Relaxed surfaces of Na2MgBr4 (Cmmm)

Miller indices refer to the conventional cell with roughly a = 8.6 Å, b = 12.0 Å, c = 4.0 Å. A slab's termination, or an adsorbate's site, needn't be the most stable one. Unless it was free, the lattice is the bulk crystal's, which may come from another functional.

A (201) slab with H2O added as an adsorbate (Br12H2Mg3Na6O), relaxed in r2SCAN+rVV10 with the first 13 atoms held:
24
Lattice="8.19 0 0 -0.046 8.1899 0 0 0 20.9163" pbc="T T F"
Br 6.962 7.001 6.247
Na 5.205 1.008 6.319
Br 6.937 3.327 6.261
Na 0.979 5.21 6.319
Br 3.288 6.956 6.261
Br 3.248 3.266 6.508
Mg 5.182 5.212 6.726
Br 4.996 1.243 9.208
Mg 3.105 3.123 9.208
Na 7.2 3.123 9.208
Br 1.215 5.003 9.208
Na 3.082 7.218 9.208
Br 5.024 5.053 9.318
Br 1.198 1.199 9.303
Br 3.054 3.068 11.932
Na 5.278 1.063 12.035
Mg 1.108 1.18 11.986
Br 7.408 3.023 12.142
Na 1.017 5.266 12.062
Br 2.991 7.437 12.174
Br 7.419 7.47 12.382
O 1.26 1.157 14.1
H 0.48 0.63 14.336
H 2.013 0.573 14.269

A (201) slab with H2O added as an adsorbate (Br12H2Mg3Na6O), relaxed in r2SCAN+rVV10 with the first 13 atoms held:
24
Lattice="8.19 0 0 -0.046 8.1899 0 0 0 20.9163" pbc="T T F"
Br 6.962 7.001 6.247
Na 5.205 1.008 6.319
Br 6.937 3.327 6.261
Na 0.979 5.21 6.319
Br 3.288 6.956 6.261
Br 3.248 3.266 6.508
Mg 5.182 5.212 6.726
Br 4.996 1.243 9.208
Mg 3.105 3.123 9.208
Na 7.2 3.123 9.208
Br 1.215 5.003 9.208
Na 3.082 7.218 9.208
Br 5.024 5.053 9.318
Br 1.185 1.19 9.088
Mg 1.023 1.043 11.673
Br 2.947 2.989 11.901
Na 1 5.226 12.075
Br 7.388 7.419 12.125
Na 5.202 1.135 12.187
Br 7.476 2.924 12.151
Br 2.85 7.468 12.151
H 6 8.06 14.321
O 5.265 0.431 14.418
H 4.484 8.003 14.486
